Relaxed crystal structures

CdCoO3 (Pnma), relaxed in r2SCAN:
{"group": "Pbnm", "cell": {"a": 5.347, "b": 5.284, "c": 7.436}, "sites": [["Cd", "4c", 0.9969, 0.0367, 0.25], ["Co", "4b", 0.5, 0, 0], ["O", "4c", 0.096, 0.4549, 0.25], ["O", "8d", 0.6812, 0.2693, 0.0516]]}

AgCd3O4 (Pm-3m), relaxed in r2SCAN:
{"group": "Pm-3m", "cell": {"a": 4.684}, "sites": [["Ag", "1a", 0, 0, 0], ["Cd", "3c", 0, 0.5, 0.5], ["O", "1b", 0.5, 0.5, 0.5], ["O", "3d", 0.5, 0, 0]]}

Ag3CdO4 (Pm-3n), relaxed in r2SCAN:
{"group": "Pm-3n", "cell": {"a": 5.963}, "sites": [["Cd", "2a", 0, 0, 0], ["Ag", "6c", 0.25, 0, 0.5], ["O", "8e", 0.25, 0.25, 0.25]]}

Ag3CdO4 (P-43n), relaxed in r2SCAN:
{"group": "P-43n", "cell": {"a": 5.976}, "sites": [["Ag", "6c", 0.25, 0.5, 0], ["Cd", "2a", 0, 0, 0], ["O", "8e", 0.2214, 0.2214, 0.2214]]}

Ag2CdO4 (Fd-3m), relaxed in r2SCAN:
{"group": "Fd-3m", "origin": 2, "cell": {"a": 9.153}, "sites": [["Cd", "8a", 0.125, 0.125, 0.125], ["Ag", "16d", 0.5, 0.5, 0.5], ["O", "32e", 0.2623, 0.2623, 0.2623]]}

Ag24Cd7O32 (I23), relaxed in r2SCAN:
{"group": "I23", "cell": {"a": 11.905}, "sites": [["Ag", "24f", 0.1249, 0.2484, 0.0005], ["Ag", "24f", 0.3759, 0.25, 0.0022], ["Cd", "6b", 0, 0.5, 0.5], ["Cd", "8c", 0.2473, 0.2473, 0.2473], ["O", "8c", 0.1281, 0.1281, 0.1281], ["O", "8c", 0.3579, 0.3579, 0.3579], ["O", "24f", 0.6142, 0.1122, 0.1105], ["O", "24f", 0.3657, 0.134, 0.137]]}

Ag15Cd4O20 (R3), relaxed in r2SCAN:
{"group": "R3", "cell": {"a": 8.371, "c": 51.744}, "sites": [["Ag", "9b", -0.0037, 0.7521, 0.05], ["Ag", "9b", 0.0034, 0.2515, 0.1508], ["Ag", "9b", -0.001, 0.7493, 0.2503], ["Ag", "9b", 0.0017, 0.2527, 0.3518], ["Ag", "9b", -0.0057, 0.7462, 0.4498], ["Ag", "9b", 0.0051, 0.2543, 0.5516], ["Ag", "9b", -0.0023, 0.7477, 0.6506], ["Ag", "9b", 0.0032, 0.254, 0.7511], ["Ag", "9b", -0.0036, 0.749, 0.8501], ["Ag", "9b", 0.0048, 0.253, 0.9525], ["Cd", "3a", 0, 0, 0.1991], ["Cd", "3a", 0, 0, 0.3028], ["Cd", "3a", 0, 0, 0.4009], ["Cd", "3a", 0, 0, 0.5015], ["Cd", "3a", 0, 0, 0.6006], ["Cd", "3a", 0, 0, 0.7025], ["Cd", "3a", 0, 0, 0.7993], ["Cd", "3a", 0, 0, 0.9029], ["O", "3a", 0, 0, 0.0485], ["O", "3a", 0, 0, 0.1536], ["O", "3a", 0, 0, 0.2429], ["O", "3a", 0, 0, 0.3547], ["O", "3a", 0, 0, 0.4479], ["O", "3a", 0, 0, 0.548], ["O", "3a", 0, 0, 0.645], ["O", "3a", 0, 0, 0.75], ["O", "3a", 0, 0, 0.8436], ["O", "3a", 0, 0, 0.9472], ["O", "9b", 0.6414, 0.8216, 0.9849], ["O", "9b", 0.6485, 0.8259, 0.0817], ["O", "9b", 0.6838, 0.8398, 0.1857], ["O", "9b", 0.6923, 0.8467, 0.2848], ["O", "9b", 0.6613, 0.8315, 0.3846], ["O", "9b", 0.7019, 0.8542, 0.4846], ["O", "9b", 0.6911, 0.8446, 0.5873], ["O", "9b", 0.7028, 0.8508, 0.685], ["O", "9b", 0.6961, 0.846, 0.786], ["O", "9b", 0.7078, 0.8571, 0.8852]]}

Ag15Cd4O20 (R3c), relaxed in r2SCAN:
{"group": "R3c", "cell": {"a": 8.4, "c": 51.428}, "sites": [["Ag", "18b", 0.0001, 0.7513, 0.05], ["Ag", "18b", -0.0002, 0.2501, 0.1498], ["Ag", "18b", -0.0003, 0.7489, 0.25], ["Ag", "18b", -0.0025, 0.2496, 0.3503], ["Ag", "18b", 0.0027, 0.7528, 0.4508], ["Cd", "6a", 0, 0, 0.0993], ["Cd", "6a", 0, 0, 0.2005], ["Cd", "6a", 0, 0, 0.3011], ["Cd", "6a", 0, 0, 0.4], ["O", "6a", 0, 0, 0.0527], ["O", "6a", 0, 0, 0.1447], ["O", "6a", 0, 0, 0.2461], ["O", "6a", 0, 0, 0.3502], ["O", "6a", 0, 0, 0.445], ["O", "18b", 0.6452, 0.824, 0.983], ["O", "18b", 0.6833, 0.8428, 0.085], ["O", "18b", 0.7051, 0.8524, 0.1849], ["O", "18b", 0.6825, 0.8401, 0.2839], ["O", "18b", 0.6927, 0.8452, 0.3846]]}

Ag15Cd4O20 (P4/m), relaxed in r2SCAN:
{"group": "P4/m", "cell": {"a": 10.733, "c": 4.35}, "sites": [["Ag", "1c", 0.5, 0.5, 0], ["Ag", "4j", 0.2023, 0.3828, 0], ["Cd", "4j", 0.3001, 0.0949, 0], ["Ag", "4k", 0.0975, 0.1784, 0.5], ["Ag", "2f", 0, 0.5, 0.5], ["Ag", "4k", 0.296, 0.5783, 0.5], ["O", "1b", 0, 0, 0.5], ["O", "1d", 0.5, 0.5, 0.5], ["O", "4k", 0.1995, 0.3556, 0.5], ["O", "4k", 0.3396, 0.1036, 0.5], ["O", "4j", 0.1138, 0.2081, 0], ["O", "2e", 0, 0.5, 0], ["O", "4j", 0.2832, 0.5601, 0]]}
